Relaxed structures from a DFT study of the aqueous cleavage of the Si-N bond of Si(NHSiH3)2(NH2)-NHSiH3 (a cluster model of silicon nitride) by F⁻; 3 further explicit waters

They can include metastable forms and fragments. Learned potentials proposed many of the starting structures.

The reactants' complex (1 F, 20 H, 4 N, 3 O and 4 Si atoms, charge -1, singlet), relaxed in B3LYP-D4 in a continuum of water:
32
pbc="F F F"
N 0.619 -1.714 1.656
Si 0.858 -0.904 0.144
N 2.046 0.327 0.351
Si 1.868 1.992 -0.066
N -0.625 -0.199 -0.337
Si -1.295 -0.214 -1.925
N 1.42 -1.909 -1.143
Si 2.739 -1.559 -2.2
F -2.421 1.039 1.579
O -0.615 0.269 3.347
O -2.118 3.306 0.35
O -3.916 -0.965 0.866
H 1.462 -2.03 2.139
H -0.056 -2.48 1.658
H 2.929 0.071 0.797
H 0.873 2.707 0.778
H 3.186 2.649 0.124
H 1.442 2.167 -1.477
H -1.211 0.25 0.382
H -2.48 0.679 -1.933
H -0.33 0.272 -2.945
H -1.738 -1.566 -2.365
H 0.956 -2.807 -1.288
H 4.058 -1.564 -1.511
H 2.767 -2.608 -3.252
H 2.597 -0.233 -2.854
H -0.155 -0.429 2.822
H -1.313 0.596 2.726
H -1.16 3.442 0.317
H -2.228 2.435 0.823
H -4.782 -0.842 1.282
H -3.376 -0.179 1.156

The products' complex (1 F, 20 H, 4 N, 3 O and 4 Si atoms, charge -1, singlet), relaxed in B3LYP-D4 in a continuum of water:
32
pbc="F F F"
N 1.241 1.621 0.232
Si -0.321 0.546 -0.599
N -0.579 1.889 -1.693
Si -1.673 1.905 -3.018
N 0.841 -0.706 -0.994
Si 0.473 -2.204 -1.75
N 1.124 -0.574 2.514
Si 1.937 -2.019 2.055
F -1.543 -0.363 -1.481
O -1.051 2.486 2.478
O -2.227 -1.763 1.426
O -1.053 0.489 0.842
H 2.02 1.83 -0.398
H 0.907 2.513 0.606
H -0.039 2.741 -1.567
H -1.386 0.884 -4.062
H -3.104 1.748 -2.641
H -1.545 3.239 -3.673
H 1.82 -0.575 -0.751
H 1.725 -3.013 -1.759
H -0.555 -3.006 -1.031
H 0.025 -2.093 -3.165
H 0.297 -0.254 1.986
H 1.041 -3.087 1.53
H 2.965 -1.776 1.008
H 2.635 -2.542 3.259
H -1.876 2.965 2.317
H -1.064 1.709 1.817
H -1.774 -0.888 1.173
H 1.003 -0.398 3.51
H -1.876 -2.407 0.793
H 1.616 1.099 1.033

An intermediate (1 F, 20 H, 4 N, 3 O and 4 Si atoms, charge -1, singlet), relaxed in B3LYP-D4 in a continuum of water:
32
pbc="F F F"
N 1.82 0.641 -0.679
Si 0.074 0.44 -0.15
N -0.157 2.064 0.475
Si -1.55 2.685 1.266
N -0.489 0.019 -1.77
Si -2.14 -0.017 -2.273
N 0.474 -0.84 1.006
Si -0.682 -1.92 1.704
F -1.671 0.157 0.368
O 0.497 -2.765 -1.987
O 2.998 -1.664 -1.445
O 1.42 0.778 3.196
H 2.417 0.982 0.078
H 2.563 -0.783 -1.149
H 0.63 2.702 0.386
H -2.774 2.76 0.425
H -1.229 4.088 1.665
H -1.92 1.968 2.516
H 0.179 0.187 -2.522
H -2.889 -1.189 -1.754
H -2.128 -0.139 -3.761
H -2.927 1.204 -1.956
H 1.394 -1.257 0.867
H -1.521 -1.277 2.746
H 0.101 -2.993 2.386
H -1.583 -2.609 0.744
H 0.035 -1.906 -1.874
H 1.432 -2.518 -1.798
H 3.422 -2.016 -0.648
H 1.198 1.68 2.919
H 1.932 1.318 -1.437
H 1.072 0.218 2.458

An intermediate (1 F, 20 H, 4 N, 3 O and 4 Si atoms, charge -1, singlet), relaxed in B3LYP-D4 in a continuum of water:
32
pbc="F F F"
N 0.363 2.196 -0.505
Si -0.416 0.637 -0.668
N 0.568 -0.795 -0.713
Si 1.227 -1.522 -2.123
N -2.157 0.528 -0.778
Si -3.065 0.384 -2.236
N -0.512 0.495 1.341
Si -1.467 -0.832 2.068
F -0.319 0.732 -2.41
O 3.059 1.636 0.327
O 2.034 0.24 2.327
O 1.786 -2.275 1.847
H 0.341 2.782 -1.338
H 0.156 2.773 0.308
H 0.872 -1.237 0.155
H 2.156 -0.65 -2.893
H 0.206 -2.021 -3.084
H 2.017 -2.703 -1.672
H -2.723 0.674 0.054
H -2.686 -0.808 -3.038
H -2.99 1.565 -3.138
H -4.494 0.228 -1.845
H -0.883 1.383 1.7
H -0.965 -1.083 3.437
H -1.345 -2.048 1.245
H -2.877 -0.385 2.131
H 2.761 1.119 1.136
H 0.486 0.448 1.729
H 1.937 -1.292 2.089
H 2.146 0.507 3.25
H 2.59 -2.546 1.38
H 2.192 1.869 -0.086
